Relaxed surfaces of Ta6O13Ba4 (I4/mmm)

Miller indices refer to the conventional cell with roughly a = 4.2 Å, c = 37.6 Å. A slab's termination, or an adsorbate's site, needn't be the most stable one. Unless it was free, the lattice is the bulk crystal's, which may come from another functional.

A (001) slab (4 Ba, 13 O and 6 Ta atoms), relaxed in r2SCAN:
23
Lattice="4.1646 0 0 0 4.1646 0 0 0 32.0295" pbc="T T F"
O 0 0 7.95
Ba 2.082 2.082 7.952
Ta 0 0 9.885
O 2.082 0 9.874
O 0 2.082 9.874
O 0 0 11.872
Ba 2.082 2.082 11.993
O 2.082 0 13.887
O 0 2.082 13.887
Ta 0 0 14.041
Ta 2.082 0 16.015
Ta 0 2.082 16.015
O 2.082 2.082 16.015
Ta 0 0 17.988
O 2.082 0 18.143
O 0 2.082 18.143
Ba 2.082 2.082 20.037
O 0 0 20.157
Ta 0 0 22.145
O 2.082 0 22.156
O 0 2.082 22.156
O 0 0 24.08
Ba 2.082 2.082 24.078

A (101) slab (12 Ba, 39 O and 18 Ta atoms), relaxed in r2SCAN with the first 25 atoms held:
69
Lattice="4.1646 0 0 -2.0823 18.9168 0 0 0 27.984" pbc="T T F"
O 2.082 12.137 11.805
Ba 0 14.25 12.039
O 2.082 16.112 12.246
O 0 18.229 12.48
Ta 2.082 18.229 12.48
O 0 1.43 12.714
Ba 2.082 3.291 12.921
O 0 5.404 13.155
Ba 2.082 7.257 13.36
O 2.082 9.934 13.656
O 0 11.908 13.875
Ta 2.082 11.932 13.878
O 2.082 13.88 14.093
O 0 15.883 14.315
Ta 2.082 16.044 14.333
Ta 0 18 14.55
Ta 0 1.039 14.766
O 2.082 1.2 14.784
O 0 3.203 15.006
Ta 0 5.151 15.222
O 2.082 5.175 15.224
O 0 7.149 15.443
Ba 0 9.826 15.739
O 2.082 11.679 15.945
Ba 0 13.792 16.179
Ba 0 14.682 8.019
O 2.082 16.578 8.112
O 0 18.691 8.261
Ta 2.082 18.645 8.413
O 0 1.871 8.57
Ba 2.082 3.539 8.747
O 0 5.961 9.138
Ba 2.082 7.711 9.173
O 2.082 10.319 9.745
O 0 12.349 9.733
Ta 2.082 12.236 9.757
O 2.082 14.292 9.921
Ta 2.082 16.488 10.135
O 0 16.323 10.201
Ta 0 18.45 10.341
Ta 0 1.471 10.579
O 2.082 1.648 10.652
O 0 3.653 10.826
Ta 0 5.608 11.041
O 2.082 5.62 11.065
O 0 7.596 11.361
Ba 0 10.251 11.596
O 2.082 15.669 16.425
O 0 17.775 16.653
Ta 2.082 17.771 16.721
O 0 0.966 16.903
Ba 2.082 2.794 17.15
O 0 4.895 17.229
Ba 2.082 6.881 17.51
O 2.082 9.484 17.63
O 0 11.441 17.944
Ta 2.082 11.548 18.065
O 2.082 13.467 18.122
Ta 2.082 15.599 18.437
O 0 15.451 18.637
Ta 0 17.551 18.665
Ta 0 0.588 18.894
O 2.082 0.69 19.112
O 0 2.766 19.089
Ta 0 4.727 19.136
O 2.082 4.726 19.205
O 0 6.667 19.359
Ba 0 9.451 19.78
O 2.082 10.957 19.854

A (100) slab (20 Ba, 65 O and 30 Ta atoms), relaxed in r2SCAN:
115
Lattice="4.1646 0 0 0 37.6037 0 0 0 24.1293" pbc="T T F"
O 2.082 2.085 7.709
O 2.082 35.519 7.709
O 0 18.802 7.815
Ta 2.082 0 7.938
Ta 0 1.962 7.928
Ba 0 10.812 7.88
Ba 0 14.955 7.903
O 2.082 16.676 7.897
O 2.082 20.928 7.897
Ba 0 22.649 7.903
Ba 0 26.791 7.88
Ta 0 35.641 7.928
O 0 4.141 7.955
O 2.082 12.519 8.006
Ta 2.082 18.802 7.969
O 2.082 25.085 8.006
O 0 33.463 7.955
Ta 0 6.093 8.115
O 2.082 6.107 8.063
Ta 0 31.51 8.115
O 2.082 31.497 8.063
O 0 8.057 8.159
O 0 29.547 8.159
Ta 0 0 9.899
O 0 2.118 9.943
Ba 2.082 3.97 9.903
O 2.082 14.66 9.925
Ta 2.082 16.856 9.933
Ta 0 18.802 9.925
Ta 2.082 20.747 9.933
O 2.082 22.943 9.925
Ba 2.082 33.633 9.903
O 0 35.485 9.943
O 2.082 0 9.962
O 0 6.023 10.041
Ba 2.082 8.023 9.984
O 0 12.682 9.966
Ta 2.082 12.696 9.958
O 0 16.667 9.992
O 0 20.937 9.992
O 0 24.921 9.966
Ta 2.082 24.908 9.958
Ba 2.082 29.581 9.984
O 0 31.581 10.041
O 2.082 10.685 10.075
O 2.082 26.919 10.075
Ta 2.082 0 12.065
Ta 0 1.95 12.065
O 2.082 2.111 12.065
O 0 4.087 12.065
Ta 0 6.046 12.065
O 2.082 6.074 12.065
O 0 8.045 12.065
Ba 0 10.801 12.065
O 2.082 12.719 12.065
Ba 0 14.815 12.065
O 2.082 16.676 12.065
O 0 18.802 12.065
Ta 2.082 18.802 12.065
O 2.082 20.928 12.065
Ba 0 22.789 12.065
O 2.082 24.885 12.065
Ba 0 26.803 12.065
O 0 29.558 12.065
O 2.082 31.529 12.065
Ta 0 31.558 12.065
O 0 33.517 12.065
O 2.082 35.493 12.065
Ta 0 35.654 12.065
O 0 6.023 14.088
Ba 2.082 8.023 14.145
O 2.082 10.685 14.054
O 0 16.667 14.137
O 0 20.937 14.137
O 2.082 26.919 14.054
Ba 2.082 29.581 14.145
O 0 31.581 14.088
Ta 0 0 14.23
O 2.082 0 14.167
O 0 2.118 14.186
Ba 2.082 3.97 14.226
O 0 12.682 14.163
Ta 2.082 12.696 14.171
O 2.082 14.66 14.204
Ta 2.082 16.856 14.196
Ta 0 18.802 14.204
Ta 2.082 20.747 14.196
O 2.082 22.943 14.204
O 0 24.921 14.163
Ta 2.082 24.908 14.171
Ba 2.082 33.633 14.226
O 0 35.485 14.186
Ta 0 6.093 16.014
O 0 8.057 15.97
O 0 29.547 15.97
Ta 0 31.51 16.014
O 2.082 6.107 16.066
O 2.082 12.519 16.123
O 2.082 25.085 16.123
O 2.082 31.497 16.066
Ta 2.082 0 16.192
Ta 0 1.962 16.202
O 0 4.141 16.174
Ba 0 10.812 16.249
Ba 0 14.955 16.226
O 2.082 16.676 16.232
Ta 2.082 18.802 16.16
O 2.082 20.928 16.232
Ba 0 22.649 16.226
Ba 0 26.791 16.249
O 0 33.463 16.174
Ta 0 35.641 16.202
O 0 18.802 16.314
O 2.082 2.085 16.421
O 2.082 35.519 16.421

A (103) slab (12 Ba, 39 O and 18 Ta atoms), relaxed in r2SCAN with the first 32 atoms held:
69
Lattice="4.1646 0 0 -2.0823 19.8125 0 0 0 29.5014" pbc="T T F"
O 0 1.308 12.445
O 2.082 14.508 12.443
O 2.082 8.172 12.532
Ta 0 3.167 13.063
O 2.082 3.19 13.071
O 0 16.53 13.114
Ta 2.082 16.53 13.114
O 0 10.057 13.158
Ta 2.082 10.079 13.166
O 0 5.075 13.697
O 2.082 11.939 13.784
O 2.082 18.551 13.786
Ba 2.082 0.516 14.377
O 0 13.852 14.419
Ba 0 7.631 14.546
Ta 2.082 14.006 14.47
O 0 2.534 15.047
O 2.082 9.4 15.134
Ta 0 15.873 15.091
Ba 2.082 4.302 15.635
Ta 2.082 17.74 15.711
Ba 0 11.417 15.804
O 0 17.895 15.762
O 2.082 13.195 16.395
O 2.082 19.807 16.398
O 2.082 6.859 16.484
Ta 0 1.854 17.016
O 2.082 1.877 17.023
O 0 8.744 17.11
Ta 2.082 8.766 17.118
O 0 15.217 17.067
Ta 2.082 15.217 17.067
Ba 0 14.155 8.014
O 2.082 15.91 8.505
O 2.082 9.599 8.873
O 0 17.925 9.101
Ta 2.082 17.862 9.238
Ta 2.082 11.403 9.284
O 0 11.53 9.266
O 0 0.091 9.849
O 2.082 13.374 9.802
Ba 0 8.954 10.306
Ba 2.082 1.697 10.387
O 0 15.206 10.485
Ta 2.082 15.384 10.475
Ta 0 17.242 11.085
O 0 3.784 11.234
O 2.082 10.852 11.279
Ba 2.082 5.54 11.667
Ta 2.082 19.069 11.724
O 0 19.234 11.835
Ba 0 12.75 11.857
O 2.082 10.696 17.557
O 0 3.708 17.684
O 2.082 17.197 17.778
Ta 2.082 12.669 18.317
Ba 0 18.92 18.352
O 0 12.49 18.468
Ba 0 6.604 18.676
O 0 1.063 18.898
O 2.082 8.03 18.851
Ta 0 14.523 18.951
Ta 2.082 16.353 19.616
Ba 2.082 2.986 19.944
O 0 16.406 19.858
O 2.082 18.352 20.277
Ta 0 0.452 20.707
O 2.082 0.44 20.756
O 0 2.22 21.345

A (112) slab (16 Ba, 52 O and 24 Ta atoms), relaxed in r2SCAN with the first 39 atoms held:
92
Lattice="5.8897 0 0 0 19.0311 0 0 0 28.4501" pbc="T T F"
Ba 0 3.499 11.935
O 2.945 3.64 11.957
Ta 2.945 5.576 12.26
O 1.472 16.243 12.441
O 4.417 16.243 12.441
Ba 0 7.441 12.552
O 2.945 7.561 12.571
Ta 1.472 18.348 12.77
Ta 4.417 18.348 12.77
O 0 10.103 12.969
Ba 2.945 10.223 12.988
O 1.472 1.421 13.1
O 4.417 1.421 13.1
Ta 0 12.088 13.28
O 0 14.024 13.584
Ba 2.945 14.165 13.606
O 1.472 5.372 13.719
O 4.417 5.372 13.719
Ta 0 16.176 13.921
O 2.945 18.12 14.225
Ta 0 1.033 14.529
O 1.472 11.837 14.731
O 4.417 11.837 14.731
Ba 2.945 3.044 14.844
O 0 3.184 14.866
Ta 0 5.12 15.17
O 1.472 15.787 15.35
O 4.417 15.787 15.35
Ba 2.945 6.985 15.462
O 0 7.106 15.481
Ta 1.472 17.892 15.68
Ta 4.417 17.892 15.68
O 2.945 9.647 15.879
Ba 0 9.767 15.898
O 1.472 0.965 16.009
O 4.417 0.965 16.009
Ta 2.945 11.632 16.19
O 2.945 13.569 16.493
Ba 0 13.709 16.515
O 4.384 6.369 8.139
O 2.933 18.958 8.447
Ba 2.819 4.306 8.683
O 0.04 4.12 8.927
Ta 5.868 2.203 9.109
Ta 5.76 6.198 9.327
Ba 2.872 7.976 9.604
O 1.482 16.767 9.631
O 4.395 16.759 9.622
O 0.112 8.024 9.818
Ta 1.541 18.728 9.769
Ta 4.326 18.717 9.763
Ba 5.877 10.635 10.03
O 1.558 1.902 10.122
O 4.304 1.892 10.126
Ba 5.885 14.848 10.346
O 2.882 10.557 10.375
Ta 2.929 12.524 10.676
O 2.939 14.453 10.806
O 4.52 5.726 10.938
O 1.553 5.799 10.854
Ta 2.941 16.611 10.974
O 5.885 18.585 11.301
Ta 2.94 1.472 11.605
O 1.303 12.345 11.717
O 4.552 12.313 11.714
O 1.585 4.927 16.423
O 4.493 4.917 16.549
Ta 2.942 15.731 16.856
O 5.886 17.644 17.148
Ta 2.943 0.587 17.486
O 1.496 11.448 17.53
O 4.394 11.458 17.526
O 2.977 2.729 17.709
Ta 2.732 4.661 18.023
Ba 5.852 2.409 18.182
O 3.012 6.605 18.21
O 1.466 15.309 18.237
O 4.418 15.316 18.234
Ba 5.748 6.535 18.41
O 5.862 9.248 18.515
Ta 1.491 17.482 18.619
Ta 4.386 17.487 18.627
O 1.492 0.385 18.857
O 4.383 0.383 18.883
Ba 2.905 9.275 18.947
O 1.355 4.537 19.217
Ta 5.862 11.104 19.183
O 5.873 13.221 19.356
Ta 5.882 15.262 19.494
Ba 2.922 13.013 19.628
O 1.447 10.953 20.26
O 4.387 10.951 20.257

A (105) slab (12 Ba, 39 O and 18 Ta atoms), relaxed in r2SCAN with the first 27 atoms held:
69
Lattice="4.1646 0 0 -2.0823 21.4921 0 0 0 26.5435" pbc="T T F"
Ba 0 11.473 11.315
O 2.082 15.848 11.357
O 0 20.483 11.543
Ta 2.082 20.483 11.543
O 0 3.626 11.73
Ba 2.082 8.001 11.772
O 2.082 13.104 12.218
O 0 17.611 12.333
Ta 2.082 17.753 12.412
O 0 0.855 12.575
Ta 0 5.341 12.679
O 2.082 5.362 12.691
O 2.082 10.358 13.077
Ba 0 14.964 13.247
Ta 0 19.475 13.365
Ba 2.082 2.493 13.483
O 0 7.099 13.653
O 0 12.095 14.039
Ta 2.082 12.116 14.051
O 2.082 16.602 14.155
Ta 2.082 21.196 14.318
O 0 21.338 14.397
O 0 4.353 14.512
Ba 0 9.456 14.958
O 2.082 13.831 15
O 0 18.466 15.187
Ta 2.082 18.466 15.187
O 2.082 1.145 7.837
Ta 0 1.112 8.009
O 0 5.734 8.166
Ba 2.082 10.023 8.281
O 0 19.571 8.75
O 2.082 15.132 8.777
Ta 2.082 19.75 8.842
O 0 2.831 8.949
Ta 0 7.295 9.11
O 2.082 7.431 9.138
Ba 2.082 4.465 9.308
Ba 0 16.688 9.497
Ta 2.082 0.018 9.624
O 2.082 12.242 9.651
O 0 9.172 10.038
Ta 2.082 14.066 10.273
O 0 14.1 10.485
O 2.082 18.593 10.501
Ta 0 1.739 10.662
O 2.082 1.825 10.754
O 0 6.413 10.946
O 0 1.627 15.273
Ba 2.082 5.947 15.44
O 2.082 11 15.798
O 0 15.572 16.086
O 2.082 3.329 16.238
Ta 2.082 15.616 16.207
O 2.082 20.332 16.299
Ta 0 3.355 16.425
O 2.082 8.197 16.902
Ta 0 17.484 16.904
O 0 5.175 17.088
Ba 2.082 0.725 17.235
O 0 10 17.576
Ta 2.082 10.16 17.596
Ba 0 13.082 17.734
O 2.082 14.624 17.758
O 0 2.251 17.9
Ta 2.082 19.092 17.872
O 0 19.107 18.197
Ba 0 7.375 18.463
O 2.082 11.622 18.675

A (114) slab (16 Ba, 52 O and 24 Ta atoms), relaxed in r2SCAN with the first 34 atoms held:
92
Lattice="5.8897 0 0 2.9448 19.7027 0 0 0 26.6563" pbc="T T F"
Ta 5.89 9.475 11.311
Ba 2.945 0.299 11.522
O 5.89 0.435 11.565
Ta 4.417 15.741 11.731
Ta 7.362 15.741 11.731
O 5.89 11.346 11.897
Ba 2.945 11.481 11.939
Ta 5.89 2.305 12.151
O 4.417 17.774 12.368
O 7.362 17.774 12.368
Ta 5.89 13.424 12.548
Ba 2.945 4.106 12.715
O 1.472 9.012 12.709
O 4.417 9.012 12.709
O 5.89 4.223 12.751
O 2.945 15.301 13.136
O 2.945 6.677 13.52
O 1.472 1.887 13.563
O 4.417 1.887 13.563
Ba 5.89 6.794 13.557
Ta 5.89 17.179 13.724
O 4.417 12.828 13.904
O 7.362 12.828 13.904
Ta 2.945 8.595 14.121
Ba 2.945 19.122 14.333
O 5.89 19.257 14.375
Ta 4.417 14.861 14.541
Ta 7.362 14.861 14.541
O 2.945 10.465 14.707
Ba 5.89 10.601 14.749
Ta 2.945 1.424 14.961
O 4.417 16.894 15.178
O 7.362 16.894 15.178
Ta 2.945 12.543 15.358
Ba 5.89 8.472 7.921
O 1.469 3.556 8.214
O 4.42 3.556 8.214
O 2.945 8.468 8.27
Ta 5.89 18.873 8.316
O 4.387 14.717 8.365
O 7.392 14.717 8.365
Ba 5.89 1.392 8.543
O 2.945 1.198 8.82
Ta 2.945 10.287 8.821
Ba 5.89 12.647 8.801
Ta 4.396 16.6 8.88
Ta 7.383 16.6 8.88
Ta 2.945 3.219 9.248
O 2.945 12.242 9.217
O 4.424 18.676 9.586
O 7.355 18.676 9.586
Ta 2.945 14.311 9.696
Ba 5.89 4.921 9.819
O 4.56 9.998 9.843
O 7.22 9.998 9.843
O 2.945 4.955 10.228
O 5.89 16.202 10.314
O 5.89 7.607 10.612
Ba 2.945 7.5 10.734
O 1.443 2.68 10.854
O 4.447 2.68 10.854
Ta 2.945 18.054 10.885
O 4.431 13.723 11.105
O 7.349 13.723 11.105
Ba 5.89 3.334 15.511
O 1.492 8.205 15.453
O 4.398 8.205 15.453
O 2.945 3.3 15.643
O 5.89 5.869 16.003
O 5.89 14.406 15.956
O 1.607 0.932 16.424
O 4.283 0.932 16.424
Ba 2.945 5.911 16.368
Ta 2.945 16.33 16.583
O 4.311 11.922 16.773
O 7.468 11.922 16.773
Ta 5.89 7.545 16.993
O 2.945 18.399 17.062
Ba 5.89 17.996 17.45
Ta 5.89 0.635 17.468
Ta 4.339 14.051 17.451
Ta 7.441 14.051 17.451
O 5.89 9.583 17.571
Ta 5.89 11.501 17.732
Ba 2.945 9.333 17.853
O 4.403 15.964 17.882
O 7.376 15.964 17.882
O 5.89 2.452 18.025
O 1.47 7.219 18.044
O 4.42 7.219 18.044
Ba 2.945 2.457 18.352
O 2.945 13.62 18.716
